Relaxed crystal structures

Sr4HfO6 (R-3c), relaxed in r2SCAN0:
{"group": "R-3c", "cell": {"a": 9.886, "c": 12.073}, "sites": [["Sr", "6a", 0, 0, 0.25], ["Sr", "18e", 0.3571, 0, 0.25], ["Hf", "6b", 0, 0, 0], ["O", "36f", 0.0272, 0.1836, 0.3985]]}

Sr24Hf5VO36 (P-1), relaxed in r2SCAN0:
{"group": "P-1", "cell": {"a": 9.838, "b": 9.848, "c": 12.03, "alpha": 90.02, "beta": 90.08, "gamma": 119.95}, "sites": [["Sr", "2i", 0.0009, 0.3577, 0.7494], ["Sr", "2i", 0.0006, 0.9997, 0.255], ["Sr", "2i", 0.0226, 0.6965, 0.5806], ["Sr", "2i", 0.0246, 0.333, 0.0839], ["Sr", "2i", 0.3019, 0.3281, 0.5805], ["Sr", "2i", 0.3083, 0.9753, 0.0835], ["Sr", "2i", 0.3266, 0.0243, 0.4169], ["Sr", "2i", 0.3325, 0.3081, 0.916], ["Sr", "2i", 0.3334, 0.6658, 0.9175], ["Sr", "2i", 0.3346, 0.6691, 0.4176], ["Sr", "2i", 0.3579, 0.3562, 0.2507], ["Sr", "2i", 0.358, 0.9978, 0.7516], ["Hf", "1a", 0, 0, 0], ["Hf", "2i", 0.3326, 0.6669, 0.6667], ["Hf", "2i", 0.3338, 0.6668, 0.168], ["V", "1b", 0, 0, 0.5], ["O", "2i", 0.0213, 0.8455, 0.4035], ["O", "2i", 0.0266, 0.1838, 0.8981], ["O", "2i", 0.1491, 0.6377, 0.0663], ["O", "2i", 0.1502, 0.509, 0.5651], ["O", "2i", 0.1539, 0.175, 0.4038], ["O", "2i", 0.1569, 0.9734, 0.8974], ["O", "2i", 0.1679, 0.0202, 0.5905], ["O", "2i", 0.1749, 0.6922, 0.7693], ["O", "2i", 0.1809, 0.4813, 0.2701], ["O", "2i", 0.1838, 0.1566, 0.1024], ["O", "2i", 0.3013, 0.8218, 0.2689], ["O", "2i", 0.3076, 0.4835, 0.7685], ["O", "2i", 0.357, 0.8516, 0.5666], ["O", "2i", 0.3629, 0.5109, 0.067], ["O", "2i", 0.4773, 0.2971, 0.73], ["O", "2i", 0.4841, 0.1751, 0.2306], ["O", "2i", 0.4894, 0.8513, 0.0661], ["O", "2i", 0.4921, 0.6429, 0.5658]]}

Sr24Hf5SbO36 (P-3), relaxed in r2SCAN0:
{"group": "P-3", "cell": {"a": 9.894, "c": 12.079}, "sites": [["Sr", "2c", 0, 0, 0.2506], ["Sr", "2d", "1/3", "2/3", 0.0834], ["Sr", "2d", "1/3", "2/3", 0.5837], ["Sr", "6g", 0.0002, 0.3586, 0.2485], ["Sr", "6g", 0.0235, 0.333, 0.9165], ["Sr", "6g", 0.0239, 0.6899, 0.4169], ["Hf", "1a", 0, 0, 0], ["Hf", "2d", "1/3", "2/3", 0.3335], ["Hf", "2d", "1/3", "2/3", 0.8337], ["Sb", "1b", 0, 0, 0.5], ["O", "6g", 0.027, 0.1833, 0.1016], ["O", "6g", 0.0295, 0.8411, 0.6033], ["O", "6g", 0.1497, 0.5109, 0.4349], ["O", "6g", 0.1498, 0.6397, 0.9353], ["O", "6g", 0.1762, 0.484, 0.7324], ["O", "6g", 0.1772, 0.6941, 0.2318]]}

Sr24Hf5TiO36 (P-3), relaxed in r2SCAN0:
{"group": "P-3", "cell": {"a": 9.848, "c": 12.048}, "sites": [["Sr", "2c", 0, 0, 0.253], ["Sr", "2d", "1/3", "2/3", 0.0827], ["Sr", "2d", "1/3", "2/3", 0.5826], ["Sr", "6g", 0.0014, 0.3581, 0.2501], ["Sr", "6g", 0.0245, 0.3332, 0.9164], ["Sr", "6g", 0.0242, 0.6964, 0.4182], ["Hf", "1a", 0, 0, 0], ["Hf", "2d", "1/3", "2/3", 0.3334], ["Hf", "2d", "1/3", "2/3", 0.8322], ["Ti", "1b", 0, 0, 0.5], ["O", "6g", 0.0211, 0.8474, 0.5963], ["O", "6g", 0.027, 0.1839, 0.102], ["O", "6g", 0.1488, 0.638, 0.9337], ["O", "6g", 0.1498, 0.5078, 0.4343], ["O", "6g", 0.1755, 0.6921, 0.2312], ["O", "6g", 0.1793, 0.4799, 0.7305]]}

Sr24CeHf5O36 (P-3), relaxed in r2SCAN0:
{"group": "P-3", "cell": {"a": 9.931, "c": 12.099}, "sites": [["Sr", "2c", 0, 0, 0.2516], ["Sr", "2d", "1/3", "2/3", 0.0845], ["Sr", "2d", "1/3", "2/3", 0.5842], ["Sr", "6g", 0.0009, 0.3587, 0.252], ["Sr", "6g", 0.0227, 0.3387, 0.9154], ["Sr", "6g", 0.0231, 0.6899, 0.4168], ["Ce", "1a", 0, 0, 0], ["Hf", "1b", 0, 0, 0.5], ["Hf", "2d", "1/3", "2/3", 0.3348], ["Hf", "2d", "1/3", "2/3", 0.8337], ["O", "6g", 0.0278, 0.8447, 0.6013], ["O", "6g", 0.0378, 0.1972, 0.1077], ["O", "6g", 0.1503, 0.6385, 0.9355], ["O", "6g", 0.1509, 0.5092, 0.4365], ["O", "6g", 0.1738, 0.6862, 0.2337], ["O", "6g", 0.1782, 0.4834, 0.7324]]}

Sr24Hf5SnO36 (P-3), relaxed in r2SCAN0:
{"group": "P-3", "cell": {"a": 9.875, "c": 12.062}, "sites": [["Sr", "2c", 0, 0, 0.2516], ["Sr", "2d", "1/3", "2/3", 0.083], ["Sr", "2d", "1/3", "2/3", 0.5831], ["Sr", "6g", 0.0005, 0.3576, 0.2499], ["Sr", "6g", 0.0239, 0.3332, 0.9165], ["Sr", "6g", 0.0241, 0.6922, 0.4173], ["Hf", "1a", 0, 0, 0], ["Hf", "2d", "1/3", "2/3", 0.3333], ["Hf", "2d", "1/3", "2/3", 0.8329], ["Sn", "1b", 0, 0, 0.5], ["O", "6g", 0.0253, 0.8425, 0.6004], ["O", "6g", 0.027, 0.1835, 0.1018], ["O", "6g", 0.1494, 0.6389, 0.9344], ["O", "6g", 0.1495, 0.5103, 0.4346], ["O", "6g", 0.1766, 0.6935, 0.2315], ["O", "6g", 0.1777, 0.482, 0.7314]]}

Sr24Hf5ZrO36 (P-3), relaxed in r2SCAN0:
{"group": "P-3", "cell": {"a": 9.887, "c": 12.078}, "sites": [["Sr", "2c", 0, 0, 0.2499], ["Sr", "2d", "1/3", "2/3", 0.0834], ["Sr", "2d", "1/3", "2/3", 0.5834], ["Sr", "6g", 0.0001, 0.3572, 0.7502], ["Sr", "6g", 0.0236, 0.3337, 0.4165], ["Sr", "6g", 0.0237, 0.6903, 0.9167], ["Hf", "1a", 0, 0, 0], ["Hf", "2d", "1/3", "2/3", 0.3334], ["Hf", "2d", "1/3", "2/3", 0.8335], ["Zr", "1b", 0, 0, 0.5], ["O", "6g", 0.0273, 0.8437, 0.1015], ["O", "6g", 0.0279, 0.1847, 0.6022], ["O", "6g", 0.1498, 0.5102, 0.935], ["O", "6g", 0.1498, 0.6394, 0.435], ["O", "6g", 0.177, 0.4831, 0.2319], ["O", "6g", 0.1767, 0.6933, 0.732]]}
